Monoclinic CaSnSb2O8 from first principles

This crystal was built from CaSnAs2O8 (C2/m; itself a constructed crystal) by replacing As by Sb.

VASP relaxed the cell in r2SCAN, with PBE PAW potentials (O, Ca_sv, Sn_d, Sb), a 520 eV cutoff, Gaussian smearing of 0.02 eV. That geometry also served for the hybrid HSE06 (VASP). A copy was also relaxed with PBEsol (VASP).

Computing times, on virtual CPUs of a shared Intel Xeon server
Method | k-points | One run
r2SCAN (VASP) | 6×6×4 | 4.9 min on 1 CPU
PBEsol (VASP) | 6×6×4 | 4.8 min on 1 CPU
SCAN (VASP) | 6×6×4 | 6.5 min on 1 CPU
rMGGAC (VASP) | 6×6×4 | 13 min on 4 CPUs
HSEsol (VASP) | 3×3×2 | 2 min on 8 CPUs
HSE06 (VASP) | 3×3×2 | 2 min on 8 CPUs
One run is the wall time to compute the 12-atom cell from scratch, at fixed geometry with those k-points, plus any analysis of its bands, orbitals and charges, which differs between methods.

An atom moved by 1.0 Å as the cell relaxed, so its bonds may not be those that it was built with. The cell's proportions changed by 39% as it relaxed. To within 0.02 Å, the relaxed crystal has the higher symmetry Cmmm. In a test of crystals so near a higher symmetry, about one in twenty had stopped over 1 meV per atom short of its minimum. Spin-orbit coupling is left out of the properties listed below, though the crystal holds Sb.

Property | r2SCAN | HSE06 | PBEsol
Band gap (eV) | 1.42 | 2.48 | 0.74
Formation energy (eV/atom) | −1.972 | n/a | −1.847
Volume per atom (Å³) | 12.48 | n/a | 12.56
Bulk modulus (GPa) | 176 | n/a | 164
Harmonic-mean electron mass (m_e) | 0.265 | n/a | 0.237
Harmonic-mean hole mass (m_e) | 1.67 | n/a | 1.61

In r2SCAN the gap is direct; the valence edge is mainly O p; the conduction edge is mainly Sb s, O s and O p.

At 0 K, PBEsol finds no imaginary vibration at the zone centre.

{"space_group": "C2/m (No. 12)", "abc_angstrom": [7.014, 6.664, 6.41], "angles": [90, 90.01, 90], "sites": [["O", "4i", 0.3104, 0, 0.5001], ["O", "4i", 0.3243, 0, 0], ["O", "8j", 0, 0.2093, 0.2701], ["Ca", "2a", 0, 0, 0], ["Sb", "4i", 0.5, 0, 0.2505], ["Sn", "2c", 0, 0, 0.5]]}